Relaxed structures: Fm-3m DyH2(111) on P63mc PbI2(0001) [4H polytype]

12 cells of DyH2(111) on 7 of PbI2(0001), with [1-21] along [5-4-10]; the film is strained by −4.5% and −4.5% in the plane and +1.8% along its normal. The learned potential PET-MAD placed the film on the substrate, for up to three pairs of terminations. DFT then relaxed up to 6 Å on each side of the interface, with the rest of the substrate held and the rest of the film rigid, and the same atoms of each slab alone.

The interface (48 Dy, 96 H, 56 I and 28 Pb atoms), relaxed in r2SCAN+rVV10:
228
Lattice="-2.2849 11.8724 0 -9.1394 -7.915 0 0 0 51.84" pbc="T T F"
I -9.142 -5.281 6.739
I -6.857 -1.323 6.739
I -2.287 -1.323 6.739
I -9.142 2.634 6.739
I -4.572 2.634 6.739
I -6.857 6.591 6.739
I -2.287 6.591 6.739
Pb -9.14 -2.643 8.624
Pb -4.57 -2.643 8.624
Pb -6.855 1.314 8.624
Pb -2.286 1.314 8.624
Pb -9.14 5.272 8.624
Pb -4.57 5.272 8.624
Pb -2.286 9.229 8.624
I -6.858 -3.962 10.501
I -9.143 -0.005 10.501
I -4.574 -0.005 10.501
I -0.004 -0.005 10.501
I -6.858 3.953 10.501
I -2.289 3.953 10.501
I -4.574 7.91 10.501
I -9.139 -2.638 13.83
I -4.57 -2.638 13.83
I -6.855 1.319 13.83
I -2.285 1.319 13.83
I -9.139 5.277 13.83
I -4.57 5.277 13.83
I -2.285 9.234 13.83
Pb -9.139 -5.277 15.712
Pb -6.855 -1.319 15.712
Pb -2.285 -1.319 15.712
Pb -9.139 2.638 15.712
Pb -4.57 2.638 15.712
Pb -6.855 6.596 15.712
Pb -2.285 6.596 15.712
I -6.855 -3.958 17.593
I -9.139 0 17.593
I -4.57 0 17.593
I 0 0 17.593
I -6.855 3.958 17.593
I -2.285 3.958 17.593
I -4.57 7.915 17.593
I -9.139 -5.277 20.89
I -6.855 -1.319 20.89
I -2.285 -1.319 20.89
I -9.139 2.638 20.89
I -4.57 2.638 20.89
I -6.855 6.596 20.89
I -2.285 6.596 20.89
Pb -9.139 -2.638 22.773
Pb -4.57 -2.638 22.773
Pb -6.855 1.319 22.773
Pb -2.285 1.319 22.773
Pb -9.139 5.277 22.773
Pb -4.57 5.277 22.773
Pb -2.285 9.234 22.773
I -6.855 -3.958 24.653
I -9.139 0 24.653
I -4.57 0 24.653
I 0 0 24.653
I -6.855 3.958 24.653
I -2.285 3.958 24.653
I -4.57 7.915 24.653
I -9.074 -2.648 27.83
I -4.644 -2.559 27.823
I -2.295 1.33 27.825
I -4.595 5.124 27.819
I -9.136 5.227 27.826
I -2.135 9.246 27.81
I -6.836 1.293 27.95
Pb -9.124 -5.294 29.63
Pb -2.243 -1.348 29.582
Pb -6.841 6.602 29.587
Pb -2.289 6.566 29.579
Pb -6.849 -1.35 29.777
Pb -9.132 2.639 29.756
Pb -4.535 2.616 29.764
I -4.551 7.896 31.494
I -6.849 -4.059 31.596
I -4.446 -0.19 31.593
I -9.333 -0.005 31.591
I -0.049 0.022 31.593
I -2.199 3.988 31.589
I -6.747 4.111 31.587
H -7.202 -6.029 34.139
H -9.443 -3.331 34.141
H -2.625 -1.996 34.1
H -1.526 1.299 34.143
H -6.086 6.536 34.101
H -2.608 7.183 34.096
H -6.032 -2.634 34.181
H -10.591 2.545 34.171
H -3.832 3.895 34.178
H -8.266 -0.054 34.295
H -4.95 0.672 34.309
H -7.234 3.183 34.297
Dy -9.103 -5.327 35.042
Dy -5.686 -4.659 35.019
Dy -4.518 -1.342 35.045
Dy -1.096 -0.703 35.013
Dy -10.232 0.582 35.034
Dy -5.708 4.567 35.042
Dy -2.252 5.213 35.012
Dy -4.535 7.866 34.973
Dy -7.941 -2.034 35.09
Dy -3.398 1.949 35.094
Dy -9.118 3.892 35.087
Dy -6.82 1.268 35.172
H -8.74 -7.299 35.802
H -7.578 -4.026 35.804
H -4.146 -3.345 35.769
H -9.87 -1.397 35.799
H -6.414 -0.73 35.848
H -2.984 -0.038 35.805
H -8.755 1.916 35.844
H -5.294 2.62 35.849
H -1.853 3.261 35.804
H -7.605 5.243 35.802
H -4.16 5.891 35.766
H -3.011 9.178 35.765
H -9.107 -5.325 37.191
H -5.676 -4.668 37.181
H -7.958 -2.035 37.224
H -4.528 -1.37 37.202
H -1.113 -0.711 37.178
H -10.257 0.603 37.196
H -3.393 1.941 37.227
H -9.118 3.905 37.222
H -5.684 4.577 37.2
H -2.254 5.232 37.177
H -4.537 7.866 37.155
H -6.824 1.27 37.282
Dy -8.737 -7.305 38.036
Dy -7.577 -4.017 38.037
Dy -4.15 -3.352 38.014
Dy -9.866 -1.369 38.031
Dy -3.012 -0.047 38.034
Dy -1.865 3.26 38.037
Dy -7.585 5.225 38.033
Dy -4.154 5.892 38.013
Dy -3.018 9.183 38.012
Dy -6.429 -0.718 38.058
Dy -8.739 1.924 38.056
Dy -5.297 2.603 38.058
H -7.205 -5.993 38.859
H -9.478 -3.345 38.859
H -6.05 -2.703 38.86
H -2.632 -2.032 38.852
H -8.344 -0.058 38.867
H -4.91 0.614 38.867
H -1.495 1.277 38.859
H -10.647 2.588 38.859
H -7.21 3.251 38.867
H -3.767 3.923 38.86
H -6.056 6.546 38.852
H -2.635 7.208 38.852
H -8.725 -7.304 40.247
H -7.582 -4.006 40.247
H -4.155 -3.347 40.247
H -9.867 -1.368 40.247
H -6.44 -0.709 40.247
H -3.013 -0.049 40.247
H -8.725 1.93 40.247
H -5.298 2.589 40.247
H -1.87 3.249 40.247
H -7.582 5.228 40.247
H -4.155 5.887 40.247
H -3.013 9.185 40.247
Dy -7.202 -5.986 41.063
Dy -9.486 -3.348 41.063
Dy -6.059 -2.688 41.063
Dy -2.632 -2.029 41.063
Dy -8.344 -0.05 41.063
Dy -4.917 0.61 41.063
Dy -1.489 1.269 41.063
Dy -10.629 2.588 41.063
Dy -7.202 3.248 41.063
Dy -3.774 3.907 41.063
Dy -6.059 6.546 41.063
Dy -2.632 7.205 41.063
H -9.106 -5.325 41.913
H -5.679 -4.666 41.913
H -7.963 -2.027 41.913
H -4.536 -1.368 41.913
H -1.109 -0.708 41.913
H -10.248 0.611 41.913
H -6.821 1.27 41.913
H -3.394 1.93 41.913
H -9.106 3.909 41.913
H -5.679 4.568 41.913
H -2.251 5.228 41.913
H -4.536 7.866 41.913
H -7.198 -5.985 43.325
H -9.483 -3.347 43.325
H -6.056 -2.687 43.325
H -2.628 -2.027 43.325
H -8.34 -0.049 43.325
H -4.913 0.611 43.325
H -1.486 1.271 43.325
H -10.625 2.59 43.325
H -7.198 3.249 43.325
H -3.771 3.909 43.325
H -6.056 6.547 43.325
H -2.628 7.207 43.325
Dy -9.104 -5.329 44.1
Dy -5.677 -4.67 44.1
Dy -7.961 -2.031 44.1
Dy -4.534 -1.372 44.1
Dy -1.107 -0.712 44.1
Dy -10.246 0.607 44.1
Dy -6.819 1.267 44.1
Dy -3.392 1.926 44.1
Dy -9.104 3.905 44.1
Dy -5.677 4.565 44.1
Dy -2.249 5.224 44.1
Dy -4.534 7.863 44.1
H -8.727 -7.305 45.103
H -7.585 -4.008 45.103
H -4.157 -3.348 45.103
H -9.87 -1.369 45.103
H -6.442 -0.71 45.103
H -3.015 -0.05 45.103
H -8.727 1.929 45.103
H -5.3 2.588 45.103
H -1.873 3.248 45.103
H -7.585 5.227 45.103
H -4.157 5.886 45.103
H -3.015 9.184 45.103

The strained slab of Fm-3m DyH2(111) alone (48 Dy and 96 H atoms), relaxed in r2SCAN+rVV10:
144
Lattice="-2.2849 11.8724 0 -9.1394 -7.915 0 0 0 25.6" pbc="T T F"
H -7.2 -5.988 7.305
H -9.485 -3.349 7.305
H -6.057 -2.69 7.305
H -2.63 -2.03 7.305
H -8.342 -0.051 7.305
H -4.915 0.608 7.305
H -1.488 1.268 7.305
H -10.627 2.587 7.305
H -7.2 3.246 7.305
H -3.772 3.906 7.305
H -6.057 6.544 7.305
H -2.63 7.204 7.305
Dy -9.104 -5.328 8.32
Dy -5.676 -4.668 8.32
Dy -7.961 -2.03 8.32
Dy -4.534 -1.371 8.32
Dy -1.107 -0.711 8.32
Dy -10.246 0.608 8.32
Dy -6.819 1.268 8.32
Dy -3.391 1.927 8.32
Dy -9.104 3.906 8.32
Dy -5.676 4.566 8.32
Dy -2.249 5.225 8.32
Dy -4.534 7.864 8.32
H -8.724 -7.307 9.05
H -7.581 -4.009 9.05
H -4.154 -3.349 9.05
H -9.866 -1.37 9.05
H -6.439 -0.711 9.05
H -3.011 -0.051 9.05
H -8.723 1.928 9.05
H -5.296 2.587 9.05
H -1.869 3.247 9.05
H -7.581 5.225 9.05
H -4.154 5.885 9.05
H -3.011 9.183 9.05
H -9.107 -5.325 10.461
H -5.679 -4.666 10.461
H -7.964 -2.028 10.461
H -4.537 -1.368 10.461
H -1.109 -0.708 10.461
H -10.249 0.611 10.461
H -6.822 1.27 10.461
H -3.394 1.93 10.461
H -9.107 3.909 10.461
H -5.679 4.568 10.461
H -2.252 5.228 10.461
H -4.537 7.866 10.461
Dy -8.725 -7.304 11.296
Dy -7.582 -4.006 11.296
Dy -4.155 -3.347 11.296
Dy -9.867 -1.368 11.296
Dy -6.44 -0.709 11.296
Dy -3.012 -0.049 11.296
Dy -8.724 1.93 11.296
Dy -5.297 2.589 11.296
Dy -1.87 3.249 11.296
Dy -7.582 5.228 11.296
Dy -4.155 5.887 11.296
Dy -3.012 9.185 11.296
H -7.201 -5.985 12.119
H -9.486 -3.347 12.119
H -6.058 -2.687 12.12
H -2.631 -2.028 12.119
H -8.343 -0.049 12.12
H -4.916 0.611 12.12
H -1.488 1.27 12.119
H -10.628 2.589 12.119
H -7.201 3.249 12.12
H -3.773 3.909 12.12
H -6.058 6.547 12.119
H -2.631 7.206 12.119
H -8.721 -7.302 13.507
H -7.578 -4.004 13.507
H -4.151 -3.345 13.507
H -9.863 -1.366 13.507
H -6.436 -0.706 13.507
H -3.009 -0.047 13.507
H -8.721 1.932 13.507
H -5.293 2.592 13.507
H -1.866 3.251 13.507
H -7.578 5.23 13.507
H -4.151 5.89 13.507
H -3.009 9.188 13.507
Dy -7.197 -5.984 14.323
Dy -9.482 -3.346 14.323
Dy -6.055 -2.686 14.323
Dy -2.628 -2.026 14.323
Dy -8.34 -0.048 14.323
Dy -4.912 0.612 14.323
Dy -1.485 1.271 14.323
Dy -10.625 2.591 14.323
Dy -7.197 3.25 14.323
Dy -3.77 3.91 14.323
Dy -6.055 6.548 14.323
Dy -2.628 7.208 14.323
H -9.102 -5.323 15.173
H -5.675 -4.663 15.173
H -7.959 -2.025 15.173
H -4.532 -1.366 15.173
H -1.105 -0.706 15.173
H -10.244 0.613 15.173
H -6.817 1.273 15.173
H -3.39 1.932 15.173
H -9.102 3.911 15.173
H -5.675 4.571 15.173
H -2.247 5.23 15.173
H -4.532 7.868 15.173
H -7.194 -5.982 16.585
H -9.479 -3.344 16.585
H -6.051 -2.685 16.585
H -2.624 -2.025 16.585
H -8.336 -0.046 16.585
H -4.909 0.613 16.585
H -1.482 1.273 16.585
H -10.621 2.592 16.585
H -7.194 3.252 16.585
H -3.767 3.911 16.585
H -6.051 6.55 16.585
H -2.624 7.209 16.585
Dy -9.1 -5.327 17.36
Dy -5.673 -4.667 17.36
Dy -7.957 -2.029 17.36
Dy -4.53 -1.369 17.36
Dy -1.103 -0.71 17.36
Dy -10.242 0.609 17.36
Dy -6.815 1.269 17.36
Dy -3.388 1.929 17.36
Dy -9.1 3.907 17.36
Dy -5.673 4.567 17.36
Dy -2.245 5.226 17.36
Dy -4.53 7.865 17.36
H -8.723 -7.303 18.364
H -7.581 -4.005 18.364
H -4.153 -3.346 18.364
H -9.866 -1.367 18.364
H -6.438 -0.707 18.364
H -3.011 -0.048 18.364
H -8.723 1.931 18.364
H -5.296 2.591 18.364
H -1.869 3.25 18.364
H -7.581 5.229 18.364
H -4.153 5.888 18.364
H -3.011 9.186 18.364
